Relaxed crystal structures

PrBS3 (Pna21), relaxed in r2SCAN:
{"group": "Pna2_1", "cell": {"a": 7.674, "b": 6.035, "c": 8.991}, "sites": [["Pr", "4a", 0.1141, 0.0713, 0], ["B", "4a", 0.146, 0.5963, 0.1713], ["S", "4a", -0.0016, 0.4039, 0.5131], ["S", "4a", 0.1727, 0.8347, 0.2934], ["S", "4a", 0.2042, 0.8665, 0.702]]}

Ni3B12S8 (R-3m), relaxed in r2SCAN:
{"group": "R-3m", "cell": {"a": 6.223, "c": 25.359}, "sites": [["Ni", "9d", 0.5, 0, 0.5], ["B", "18h", 0.0946, -0.0946, 0.053], ["B", "18h", -0.158, 0.158, 0.012], ["S", "18h", 0.1689, -0.1689, 0.1186], ["S", "6c", 0, 0, 0.2999]]}

ScB6S4 (R-3), relaxed in r2SCAN:
{"group": "R-3", "cell": {"a": 6.166, "c": 25.585}, "sites": [["Sc", "6c", 0, 0, 0.187], ["B", "18f", 0.1215, -0.0695, 0.0537], ["B", "18f", 0.3148, 0.1787, 0.0112], ["S", "18f", 0.2674, -0.0742, 0.116], ["S", "6c", 0, 0, 0.3019]]}

SiB6S4 (P-3m1), relaxed in r2SCAN:
{"group": "P-3m1", "cell": {"a": 6.292, "c": 10.079}, "sites": [["Si", "2c", 0, 0, 0.3839], ["B", "6i", 0.0972, -0.0972, 0.133], ["B", "6i", -0.1579, 0.1579, 0.0306], ["S", "6i", 0.1742, -0.1742, 0.2948], ["S", "2d", "1/3", "2/3", -0.0857]]}

IrB3S3 (Cm), relaxed in r2SCAN:
{"group": "Cm", "cell": {"a": 5.932, "b": 6.544, "c": 4.981, "beta": 117.92}, "sites": [["Ir", "2a", 0, 0, 0], ["B", "2a", 0.6018, 0, 0.8499], ["B", "4b", 0.0782, 0.2248, 0.3338], ["S", "2a", 0.4699, 0, 0.1379], ["S", "4b", 0.9387, 0.2508, 0.6142]]}

RuB4S4 (P1), relaxed in r2SCAN:
{"group": "P1", "cell": {"a": 4.431, "b": 5.065, "c": 5.512, "alpha": 85.51, "beta": 68.24, "gamma": 70.65}, "sites": [["Ru", "1a", 0, 0, 0], ["B", "1a", 0.1383, 0.021, 0.3149], ["B", "1a", 0.3303, 0.211, 0.7617], ["B", "1a", 0.628, 0.3893, 0.1176], ["B", "1a", 0.7663, 0.6241, 0.5534], ["S", "1a", 0.8148, 0.9546, 0.6493], ["S", "1a", 0.6213, 0.7335, 0.2595], ["S", "1a", 0.4188, 0.5429, 0.8536], ["S", "1a", 0.2165, 0.3344, 0.4315]]}

RuB2S3 (P6322), relaxed in r2SCAN:
{"group": "P6_322", "cell": {"a": 5.517, "c": 6.088}, "sites": [["Ru", "2b", 0, 0, 0.25], ["B", "4f", "1/3", "2/3", 0.1035], ["S", "6g", 0.3287, 0, 0]]}

RhB3S3 (Cm), relaxed in r2SCAN:
{"group": "Cm", "cell": {"a": 5.964, "b": 6.482, "c": 5.023, "beta": 118.8}, "sites": [["Rh", "2a", 0, 0, 0], ["B", "2a", 0.6014, 0, 0.8479], ["B", "4b", 0.0783, 0.2259, 0.3325], ["S", "2a", 0.4712, 0, 0.1313], ["S", "4b", 0.9414, 0.2512, 0.6098]]}

Pt3B12S8 (R-3m), relaxed in r2SCAN:
{"group": "R-3m", "cell": {"a": 6.345, "c": 26.042}, "sites": [["Pt", "9d", 0.5, 0, 0.5], ["B", "18h", 0.093, -0.093, 0.0517], ["B", "18h", -0.1561, 0.1561, 0.0116], ["S", "18h", 0.1726, -0.1726, 0.1144], ["S", "6c", 0, 0, 0.3028]]}

PtB2S2 (P21/c), relaxed in r2SCAN:
{"group": "P2_1/c", "cell": {"a": 4.382, "b": 4.383, "c": 6.754, "beta": 99.79}, "sites": [["Pt", "2a", 0, 0, 0], ["B", "4e", 0.4174, 0.6071, 0.0843], ["S", "4e", 0.2618, 0.3201, 0.2506]]}

IrB3S3 (Cmc21), relaxed in r2SCAN:
{"group": "Cmc2_1", "cell": {"a": 6.572, "b": 5.928, "c": 8.76}, "sites": [["Ir", "4a", 0, 0.8602, 0], ["B", "4a", 0, 0.5157, 0.9276], ["B", "8b", 0.2241, 0.8062, 0.1672], ["S", "4a", 0, 0.2657, 0.0704], ["S", "8b", 0.2604, 0.9452, 0.8074]]}

IrB3S3 (Cmc21), relaxed in PBEsol:
{"group": "Cmc2_1", "cell": {"a": 6.506, "b": 5.889, "c": 8.71}, "sites": [["Ir", "4a", 0, 0.1064, 0], ["B", "4a", 0, 0.7628, 0.9208], ["B", "8b", 0.2414, 0.0526, 0.1644], ["S", "4a", 0, 0.5153, 0.0626], ["S", "8b", 0.2488, 0.1971, 0.8056]]}

CoB3S3 (Cmc21), relaxed in PBEsol:
{"group": "Cmc2_1", "cell": {"a": 6.28, "b": 5.781, "c": 8.447}, "sites": [["Co", "4a", 0, 0.8681, 0], ["B", "4a", 0, 0.5271, 0.9361], ["B", "8b", 0.2149, 0.801, 0.1701], ["S", "4a", 0, 0.2591, 0.0719], ["S", "8b", 0.2523, 0.9505, 0.8163]]}
